Relaxed surfaces of RhCu11As12Ca12 (P-62m)

Miller indices refer to the conventional cell with roughly a = 7.2 Å, c = 16.1 Å. A slab's termination, or an adsorbate's site, needn't be the most stable one. Unless it was free, the lattice is the bulk crystal's, which may come from another functional.

A (10-13) slab (36 As, 36 Ca, 33 Cu and 3 Rh atoms), relaxed in r2SCAN with the first 39 atoms held:
108
Lattice="7.1724 0 0 3.5862 24.6414 0 0 0 27.0353" pbc="T T F"
Ca 8.433 16.565 11.397
As 7.172 19.467 11.586
Cu 9.56 19.464 11.574
Ca 8.369 22.339 11.744
Cu 3.586 0.578 11.906
As 5.979 0.578 11.906
Ca 4.782 3.457 12.068
As 3.586 6.33 12.225
Cu 5.973 6.332 12.237
Ca 4.847 9.232 12.415
Cu 3.586 12.115 12.583
As 5.952 12.148 12.555
Ca 4.749 15.042 12.714
Cu 5.984 17.894 12.933
As 3.586 17.943 12.989
Ca 4.782 20.776 13.097
Cu 3.586 23.653 13.26
As 5.976 23.652 13.261
Ca 1.194 1.89 13.423
Cu 2.387 4.776 13.584
As 7.172 4.764 13.58
Ca 1.163 7.709 13.732
As 2.44 10.55 13.938
Rh 7.172 10.55 13.938
Ca 8.335 13.39 14.144
Cu 2.387 16.324 14.292
As 7.172 16.335 14.296
Ca 8.366 19.209 14.453
Cu 7.172 22.087 14.615
As 9.562 22.088 14.614
Ca 4.782 0.324 14.779
As 3.586 3.157 14.887
Cu 5.984 3.205 14.943
Ca 4.749 6.057 15.161
Cu 3.586 8.984 15.293
As 5.952 8.951 15.321
Ca 4.847 11.868 15.461
Cu 5.973 14.767 15.638
As 3.586 14.77 15.651
As 3.567 24.396 7.634
Cu 5.682 23.567 7.679
Ca 1.118 2.36 7.764
As 2.413 5.36 7.78
Cu 7.346 5.066 8.085
Ca 1.328 8.095 8.091
As 7.167 11.124 8.112
Ca 8.34 13.855 8.444
Cu 2.214 10.813 8.459
As 9.441 16.921 8.484
Cu 7.196 16.622 8.642
Cu 9.714 22.591 8.745
Ca 8.471 19.725 8.797
As 7.313 22.52 8.907
Ca 4.8 0.721 9.015
Cu 3.499 3.686 9.09
As 5.868 3.693 9.193
Ca 4.722 6.518 9.351
Cu 6.085 9.448 9.405
As 3.71 9.431 9.518
Ca 4.828 12.319 9.645
Rh 3.494 15.214 9.664
As 5.915 15.185 9.91
Ca 4.673 18.035 10.099
Cu 5.992 20.978 10.124
As 3.615 20.994 10.22
Ca 4.797 23.882 10.385
As 2.396 2.135 10.546
Cu 7.153 2.109 10.495
Ca 1.218 5.002 10.742
As 7.176 7.83 10.802
Cu 2.419 7.922 10.879
Ca 8.306 10.758 11.135
Cu 7.185 13.691 11.238
As 2.408 13.696 11.258
Ca 4.812 17.645 15.779
Cu 3.562 20.498 15.968
As 5.972 20.556 16.011
Ca 4.743 23.4 16.088
Cu 2.397 1.614 16.291
As 7.161 1.659 16.32
Ca 1.233 4.539 16.444
As 2.356 7.437 16.629
Ca 8.389 10.45 16.705
Cu 7.162 7.508 16.762
Cu 2.488 13.225 17.122
As 7.268 13.281 17.094
Ca 8.295 16.153 17.168
Cu 7.067 18.989 17.446
As 9.443 18.986 17.351
Ca 8.423 21.898 17.486
As 3.677 0.094 17.672
Cu 6.046 0.089 17.744
Ca 4.68 3.044 17.782
Ca 4.626 8.781 18.044
As 5.928 6 18.103
Rh 3.506 5.845 18.165
Cu 5.782 11.856 18.162
As 3.542 11.521 18.435
Ca 4.885 14.596 18.419
Cu 3.76 17.608 18.437
Ca 4.652 20.327 18.748
Cu 5.785 23.334 18.747
As 5.991 17.316 18.766
Ca 1.232 1.374 19.069
As 3.546 23.047 19.062
Cu 7.215 4.385 19.173
As 2.307 4.084 19.393
Ca 1.35 6.915 19.412

A (10-13) slab (36 As, 36 Ca, 33 Cu and 3 Rh atoms), relaxed in r2SCAN with the first 38 atoms held:
108
Lattice="7.1724 0 0 3.5862 24.6414 0 0 0 26.9941" pbc="T T F"
Ca 8.335 19.739 11.356
As 7.172 22.64 11.63
Cu 9.57 22.591 11.574
Ca 4.782 0.831 11.738
Cu 3.586 3.709 11.902
As 5.976 3.708 11.903
Ca 4.78 6.588 12.064
As 3.586 9.461 12.221
Cu 5.973 9.473 12.225
Ca 4.749 12.406 12.373
Rh 3.586 15.247 12.579
As 6.026 15.247 12.579
Ca 4.749 18.088 12.785
As 3.586 21.033 12.937
Cu 5.973 21.021 12.933
Ca 4.78 23.906 13.094
As 2.39 2.144 13.256
Cu 7.172 2.143 13.256
Ca 1.196 5.021 13.42
As 7.172 7.854 13.528
Cu 2.398 7.903 13.584
Ca 8.335 10.754 13.803
Cu 7.172 13.681 13.934
As 2.366 13.649 13.962
Ca 8.433 16.565 14.102
As 7.172 19.467 14.292
Cu 9.56 19.464 14.28
Ca 8.369 22.339 14.449
Cu 3.586 0.578 14.611
As 5.979 0.578 14.611
Ca 4.782 3.457 14.773
As 3.586 6.33 14.931
Cu 5.973 6.332 14.943
Ca 4.847 9.232 15.12
Cu 3.586 12.115 15.289
As 5.952 12.148 15.261
Ca 4.749 15.042 15.42
Cu 5.984 17.894 15.638
As 7.152 2.877 7.634
Cu 2.093 2.042 7.677
Ca 1.114 5.481 7.761
As 2.4 8.485 7.779
Cu 7.334 8.19 8.073
Ca 8.478 11.222 8.092
As 7.149 14.277 8.125
Cu 2.208 13.943 8.396
Ca 8.176 17.078 8.403
Rh 7.158 19.736 8.497
As 9.482 20.011 8.558
Cu 6.123 1.065 8.735
Ca 8.42 22.78 8.819
As 3.729 0.999 8.903
Ca 4.796 3.842 9.01
Cu 3.494 6.812 9.085
As 5.861 6.819 9.187
Ca 4.717 9.648 9.343
As 3.7 12.519 9.439
Cu 6.086 12.581 9.41
Cu 3.549 18.384 9.694
Ca 4.808 15.377 9.769
As 5.896 18.377 9.997
Ca 4.801 21.22 10.054
Cu 5.987 24.13 10.137
As 3.608 24.123 10.215
Ca 1.204 2.372 10.381
Cu 7.149 5.24 10.491
As 2.393 5.264 10.542
Ca 1.215 8.139 10.732
As 7.173 11.007 10.848
Cu 2.41 11.048 10.872
Ca 8.409 13.934 11.087
Cu 7.176 16.813 11.226
As 9.574 16.862 11.171
As 3.572 17.967 15.743
Ca 4.815 20.784 15.77
Cu 3.566 23.633 15.967
As 5.976 23.689 16.012
Ca 1.161 1.892 16.084
Cu 2.398 4.756 16.288
As 7.165 4.794 16.327
Ca 1.18 7.697 16.406
As 2.406 10.57 16.668
Rh 7.126 10.623 16.817
Ca 8.4 13.486 16.813
As 7.27 16.366 17.019
Cu 2.479 16.342 17.143
Ca 8.296 19.285 17.168
As 9.45 22.122 17.349
Cu 7.073 22.121 17.447
Ca 4.843 0.388 17.484
As 3.683 3.219 17.662
Cu 6.06 3.221 17.753
Ca 4.686 6.121 17.802
Ca 4.749 11.93 17.995
Cu 3.483 8.954 18.101
As 5.815 8.967 18.069
Cu 5.781 14.98 18.111
As 3.554 14.644 18.44
Ca 4.911 17.717 18.431
Cu 3.768 20.735 18.427
Cu 2.201 1.83 18.745
Ca 4.654 23.452 18.749
As 6.001 20.446 18.768
As 7.139 1.541 19.071
Ca 1.279 4.532 19.059
Cu 7.239 7.466 19.096
Ca 8.308 10.057 19.318
As 2.344 7.274 19.359

A (0001) slab (24 As, 24 Ca, 22 Cu and 2 Rh atoms), relaxed in r2SCAN with the first 30 atoms held:
72
Lattice="7.1724 0 0 0 12.423 0 0 0 31.1432" pbc="T T F"
As 0 0 13.644
Cu 2.398 0 13.57
As 3.586 2.07 13.581
Cu 5.973 2.077 13.57
As 0 4.141 13.581
Cu 2.387 4.135 13.57
As 3.586 6.211 13.644
Cu 5.984 6.211 13.57
As 0 8.282 13.581
Cu 2.387 8.288 13.57
Cu 5.973 10.346 13.57
As 3.586 10.352 13.581
Ca 4.78 0 15.579
Ca 1.196 2.072 15.579
Ca 4.782 4.14 15.579
Ca 1.194 6.211 15.579
Ca 4.782 8.283 15.579
Ca 1.196 10.351 15.579
Cu 0 0 17.586
As 2.392 0 17.586
Cu 3.586 2.07 17.586
As 5.976 2.072 17.586
Cu 0 4.141 17.586
As 2.39 4.14 17.586
Cu 3.586 6.211 17.586
As 5.979 6.211 17.586
Cu 0 8.282 17.586
As 2.39 8.283 17.586
Cu 3.586 10.352 17.586
As 5.976 10.351 17.586
Ca 1.359 6.316 7.826
Ca 1.142 1.986 7.871
Ca 4.955 12.322 7.898
Rh 3.603 6.212 9.426
As 6.024 6.226 9.404
Rh 0.012 0.012 9.483
Cu 3.609 2.074 9.462
As 2.393 4.117 9.476
Cu 7.165 4.178 9.46
Cu 7.163 8.303 9.483
Cu 3.601 10.267 9.48
As 2.469 12.379 9.462
As 5.958 2.145 9.59
As 2.359 8.29 9.665
As 5.965 10.297 9.658
Ca 1.171 2.021 11.549
Ca 4.757 4.249 11.476
Ca 4.763 8.214 11.517
Ca 1.177 10.375 11.517
Ca 1.238 6.215 11.557
Ca 4.83 12.414 11.576
Ca 4.779 0.031 19.615
Ca 1.207 2.08 19.628
Ca 4.779 4.122 19.565
Ca 1.197 6.175 19.631
Ca 4.775 8.272 19.563
Ca 1.196 10.375 19.552
As 0.007 0.004 21.502
As 3.595 2.073 21.536
As 0.001 4.135 21.533
Cu 2.401 0.057 21.601
Cu 6.001 2.034 21.551
Cu 2.353 4.115 21.647
Cu 6 6.192 21.605
Cu 2.373 8.266 21.636
As 7.172 8.282 21.638
Cu 5.959 10.391 21.559
As 3.567 6.197 21.714
As 3.578 10.37 21.668
Ca 4.826 4.02 23.185
Ca 1.156 10.468 23.215
Ca 4.799 8.293 23.253

A (10-12) slab (36 As, 36 Ca, 33 Cu and 3 Rh atoms), relaxed in r2SCAN:
108
Lattice="7.1724 0 0 0 20.3541 0 0 0 30.5097" pbc="T T F"
As 3.593 5.574 7.694
Ca 4.519 8.312 7.676
Cu 5.831 5.498 8.15
Ca 4.919 2.799 8.391
As 2.382 10.197 8.458
As 6.002 0.083 8.619
Cu 0.153 9.845 8.705
Cu 3.768 20.252 9.016
Ca 1.374 7.176 9.106
Ca 4.664 17.538 9.226
Cu 2.507 4.351 9.417
As 0.136 4.406 9.528
As 3.531 14.864 9.464
Cu 5.755 14.534 9.779
Ca 4.606 11.795 9.88
Ca 1.136 1.546 9.959
Rh 3.523 8.968 10.235
As 5.966 8.91 10.311
Cu 7.073 19.091 10.258
As 2.276 19.124 10.355
Ca 4.734 6.087 10.749
Ca 1.226 16.257 10.765
Cu 2.441 13.486 11.07
As 3.616 3.16 11.151
Cu 6.018 3.231 11.174
As 0.063 13.465 11.152
Ca 1.254 10.608 11.441
Ca 4.825 0.375 11.64
Cu 0.029 7.698 11.927
As 2.399 7.685 12.003
Cu 3.552 17.909 11.999
As 5.959 17.872 11.983
Ca 1.21 4.802 12.433
Ca 4.743 15.057 12.415
Cu 5.986 12.195 12.73
As 0.028 1.927 12.809
Cu 2.425 1.95 12.813
As 3.589 12.215 12.777
Ca 4.762 9.345 13.12
Ca 1.176 19.473 13.229
Cu 3.617 6.447 13.616
As 5.988 6.473 13.569
Cu 7.149 16.62 13.618
As 2.362 16.66 13.657
Ca 4.878 3.59 14.047
Ca 1.187 13.773 13.988
As 0.002 10.927 14.386
Cu 2.391 10.909 14.379
As 3.594 0.705 14.476
Cu 5.989 0.715 14.491
Ca 1.185 8.014 14.85
Ca 4.778 18.22 14.883
Rh 0.035 5.19 15.255
As 2.475 5.19 15.255
Cu 3.564 15.367 15.255
As 5.96 15.367 15.255
Ca 4.778 12.513 15.627
Ca 1.185 2.365 15.66
As 3.594 9.674 16.033
Cu 5.989 9.664 16.018
As 0.002 19.806 16.124
Cu 2.391 19.824 16.131
Ca 4.878 6.789 16.463
Ca 1.187 16.96 16.522
Cu 3.617 3.932 16.894
As 5.988 3.906 16.941
As 2.362 14.073 16.853
Cu 7.149 14.113 16.892
Ca 1.176 11.26 17.281
Ca 4.762 1.035 17.39
Cu 2.425 8.429 17.697
As 0.028 8.452 17.701
As 3.589 18.518 17.733
Cu 5.986 18.538 17.779
Ca 1.21 5.577 18.077
Ca 4.743 15.676 18.095
As 2.399 2.694 18.507
Cu 3.552 12.824 18.511
As 5.959 12.861 18.527
Cu 0.029 2.681 18.583
Ca 4.825 10.004 18.87
Ca 1.254 20.125 19.069
Cu 6.018 7.148 19.335
As 3.616 7.219 19.359
Cu 2.441 17.247 19.439
As 0.063 17.268 19.357
Ca 1.226 14.477 19.745
Ca 4.734 4.292 19.761
As 5.966 1.469 20.199
As 2.276 11.609 20.154
Rh 3.523 1.411 20.275
Cu 7.073 11.642 20.252
Ca 1.136 8.833 20.551
Ca 4.606 18.938 20.629
Cu 5.755 16.199 20.731
As 0.136 5.973 20.982
As 3.531 15.869 21.045
Cu 2.507 6.028 21.093
Ca 4.664 13.195 21.284
Ca 1.374 3.203 21.404
Cu 3.768 10.481 21.494
Cu 0.153 0.534 21.805
As 6.002 10.296 21.89
As 2.382 0.182 22.051
Ca 4.919 7.58 22.118
Cu 5.831 4.881 22.36
Ca 4.519 2.067 22.834
As 3.593 4.805 22.816

A (10-10) slab (24 As, 24 Ca, 22 Cu and 2 Rh atoms), relaxed in r2SCAN:
72
Lattice="7.1724 0 0 0 16.1232 0 0 0 25.4582" pbc="T T F"
As 2.474 0 7.367
As 6.968 4.046 7.5
As 2.592 8.062 7.486
As 6.968 12.078 7.5
Ca 4.784 6.057 7.646
Ca 4.784 10.067 7.646
Ca 4.76 2.025 7.737
Ca 4.76 14.098 7.737
Cu 0.217 0 7.774
Cu 2.084 4.045 7.781
Cu 0.305 8.062 7.772
Cu 2.084 12.078 7.781
Rh 3.556 0 9.52
Ca 1.23 2.022 9.613
As 3.603 4.105 9.588
Ca 1.196 6.058 9.605
As 5.961 8.062 9.58
Ca 1.196 10.065 9.605
As 3.603 12.018 9.588
Ca 1.23 14.101 9.613
As 6.004 0 9.678
Cu 6.024 4.055 9.67
Cu 3.549 8.062 9.659
Cu 6.024 12.069 9.67
Cu 0.066 0 11.693
As 2.445 0 11.727
Ca 4.773 2.018 11.652
Cu 2.386 4.047 11.662
As 7.172 4.055 11.743
Ca 4.784 6.057 11.693
Cu 0.007 8.062 11.654
As 2.398 8.062 11.739
Ca 4.784 10.066 11.693
Cu 2.386 12.076 11.662
As 7.172 12.068 11.743
Ca 4.773 14.105 11.652
As 6.031 0 13.731
As 3.585 4.055 13.716
As 5.984 8.062 13.72
As 3.585 12.068 13.716
Cu 3.653 0 13.765
Ca 1.186 2.018 13.806
Cu 5.973 4.047 13.797
Ca 1.198 6.057 13.765
Cu 3.593 8.062 13.804
Ca 1.198 10.066 13.765
Cu 5.973 12.076 13.797
Ca 1.186 14.105 13.806
As 2.418 0 15.78
Ca 4.816 2.022 15.846
Cu 2.437 4.055 15.789
Cu 7.135 8.062 15.799
Cu 2.437 12.069 15.789
Ca 4.816 14.101 15.846
Rh 7.142 0 15.939
As 0.017 4.105 15.87
Ca 4.782 6.058 15.854
As 2.375 8.062 15.879
Ca 4.782 10.065 15.854
As 0.017 12.018 15.87
Cu 3.803 0 17.684
Ca 1.174 2.025 17.721
Cu 5.67 4.045 17.677
Cu 3.891 8.062 17.686
Cu 5.67 12.078 17.677
Ca 1.174 14.098 17.721
Ca 1.197 6.057 17.812
Ca 1.197 10.067 17.812
As 3.382 4.046 17.958
As 6.178 8.062 17.972
As 3.382 12.078 17.958
As 6.06 0 18.092
